Relaxed structures: amorphous Ti60La40 oxide

A learned potential made each cell by melting and quenching, and DFT then relaxed it at 0 K.

A cell of the glass, with its volume free (La14O63Ti21), relaxed in r2SCAN+rVV10:
98
Lattice="10.8815 0 0 0 10.8815 0 0 0 10.8815" pbc="T T T"
O 1.548 6.548 0.023
O 4.565 2.891 0.112
Ti 2.997 1.442 0.216
O 6.687 10.088 0.346
O 1.741 10.88 0.392
O 7.182 1.878 0.485
La 9.087 10.818 0.551
O 4.51 0.379 0.709
La 9.216 3.535 0.728
La 9.467 7.253 1.075
O 3.916 5.984 1.312
O 2.304 2.663 1.383
La 5.635 7.986 1.463
O 3.006 8.66 1.539
Ti 6.07 0.711 1.622
Ti 2.325 6.929 1.637
Ti 1.665 10.016 2.005
O 10.552 2.189 2.266
O 9.91 5.201 2.341
O 0.666 8.206 2.278
O 7.322 6.484 2.442
O 8.527 9.069 2.453
O 10.799 10.5 2.551
O 8.085 0.857 2.687
O 5.591 1.984 2.839
O 7.678 3.777 2.881
O 5.893 10.11 2.867
O 2.469 0.409 2.956
Ti 1.632 2.285 3.104
O 1.986 6.075 3.236
La 4.544 4.495 3.401
Ti 8.279 5.39 3.498
Ti 9.938 1.155 3.657
Ti 10.359 8.852 3.678
Ti 7.623 10.086 3.741
O 4.793 7.284 3.784
Ti 0.295 5.497 3.941
O 9.662 7.1 3.929
O 0.891 3.82 4.015
Ti 7.136 2.309 4.069
O 3.133 2.736 4.07
O 0.652 1.369 4.548
O 9.395 10.359 4.593
La 4.316 0.582 4.661
O 6.853 0.627 4.889
O 8.961 2.218 4.897
O 5.977 3.259 5.018
O 7.071 5.839 5.02
Ti 6.129 7.39 4.981
O 9.441 4.779 5.062
O 0.577 8.679 5.069
O 7.19 8.857 5.121
O 3.868 5.049 5.545
La 2.83 7.451 5.499
O 3.03 9.738 5.452
O 0.87 5.995 5.601
La 2.044 3.794 6.193
La 1.055 10.704 6.241
Ti 9.423 3.409 6.438
La 9.507 6.958 6.395
O 5.243 7.259 6.536
O 2.783 1.571 6.723
O 5.185 0.614 6.804
La 5.942 4.676 6.96
O 9.325 9.191 7.056
La 7.47 10.816 7.148
O 7.911 3.137 7.207
O 10.842 2.379 7.354
O 10.131 4.895 7.593
O 7.651 6.341 7.853
Ti 4.116 1.376 7.978
O 3.166 7.899 7.971
O 1.875 5.11 8.285
O 4.722 3.162 8.37
Ti 4.904 7.719 8.405
O 6.057 9.277 8.351
O 10.86 7.417 8.485
O 0.673 10.29 8.492
Ti 10.015 9.337 8.746
Ti 0.203 5.615 8.933
O 6.076 1.016 9.122
O 5.179 6.019 9.053
O 8.719 10.536 9.147
O 3.669 0.017 9.218
Ti 0.441 2.417 9.205
O 2.297 2.221 9.535
Ti 7.554 5.96 9.586
La 2.092 8.882 9.798
Ti 5.432 10.207 9.845
O 7.093 4.16 9.946
Ti 6.075 2.635 10.043
O 0.328 3.993 10.082
La 3.308 4.74 10.083
O 9.318 5.685 10.19
O 4.534 8.526 10.185
O 10.107 1.719 10.261
O 10.329 8.977 10.62
O 7.292 7.321 10.714

A cell of the glass, with its volume free (La14O63Ti21), relaxed in r2SCAN+rVV10:
98
Lattice="11.021 0 0 0 11.021 0 0 0 11.021" pbc="T T T"
O 5.375 4.254 0.221
O 7.906 7.838 0.212
Ti 9.956 2.063 0.302
O 2.385 3.914 0.325
Ti 6.223 8.274 0.445
O 10.644 9.501 0.597
O 3.903 8.917 0.906
O 8.745 0.941 0.975
O 3.362 6.305 1.017
La 1.082 5.762 1.133
O 5.755 1.96 1.23
O 10.578 3.862 1.18
O 2.505 0.563 1.355
O 10.063 6.919 1.621
La 4.854 10.984 1.772
O 0.084 1.462 1.923
O 7.931 5.347 2.134
Ti 10.652 8.739 2.192
O 5.964 8.441 2.292
La 5.92 3.909 2.525
Ti 0.139 3.105 2.774
Ti 1.634 0.429 2.898
Ti 8.815 6.647 3.027
O 1.113 7.533 3.026
La 3.649 7.764 2.983
O 8.924 8.787 2.988
O 0.246 10.208 3.177
O 6.909 10.745 3.202
La 9.152 0.554 3.422
O 1.242 4.525 3.453
O 5.019 5.87 3.464
O 9.632 2.925 3.642
O 3.137 10.545 3.59
Ti 6.927 9.054 3.798
O 1.695 1.998 3.928
O 7.415 7.165 4.228
O 4.934 2.263 4.304
O 9.952 6.117 4.356
O 6.717 4.268 4.734
O 5.204 8.666 4.741
Ti 0.8 6.983 4.848
Ti 6.099 5.999 4.99
O 7.692 1.795 5.193
Ti 1.617 3.779 5.194
O 2.433 7.863 5.361
O 7.584 9.576 5.536
La 3.408 0.736 5.552
Ti 6.107 2.483 5.684
La 8.966 4.1 5.719
O 10.951 8.263 5.761
O 9.52 0.245 5.95
O 0.205 3.03 5.888
O 1.297 5.474 5.959
O 1.215 10.791 5.962
O 4.608 6.276 6.127
O 3.065 3.156 6.304
Ti 4.361 8.179 6.263
Ti 7.779 0.148 6.41
O 7.283 6.106 6.539
O 5.735 0.796 6.583
Ti 1.474 9.219 6.693
La 8.72 7.827 6.795
O 3.382 9.693 6.842
O 6.419 3.48 7.264
O 9.963 5.619 7.316
La 10.925 1.197 7.52
O 8.979 2.584 7.628
O 5.604 8.294 7.553
O 1.195 7.316 7.884
Ti 0.553 5.529 7.981
Ti 2.764 2.994 8.135
O 7.849 10.534 8.116
O 2.399 1.253 8.206
La 5.544 5.76 8.253
O 1.17 3.79 8.378
O 0.71 9.736 8.396
La 5.322 10.494 8.648
Ti 7.706 3.158 8.756
O 9.553 8.187 9.035
O 7.508 4.965 9.128
O 4.173 3.523 9.186
O 3.241 6.095 9.399
Ti 0.323 7.978 9.35
O 3.453 9.23 9.38
O 6.582 1.816 9.472
O 0.049 6.033 9.787
O 10.69 1.016 10.009
O 8.844 3.178 10.34
O 5.345 7.214 10.282
La 1.922 10.824 10.32
O 4.203 0.863 10.356
La 8.718 10.108 10.371
Ti 5.232 2.354 10.539
Ti 3.436 7.803 10.453
Ti 3.694 4.906 10.783
O 1.53 8.023 10.778
O 6.357 9.983 10.83
La 8.837 5.583 10.862
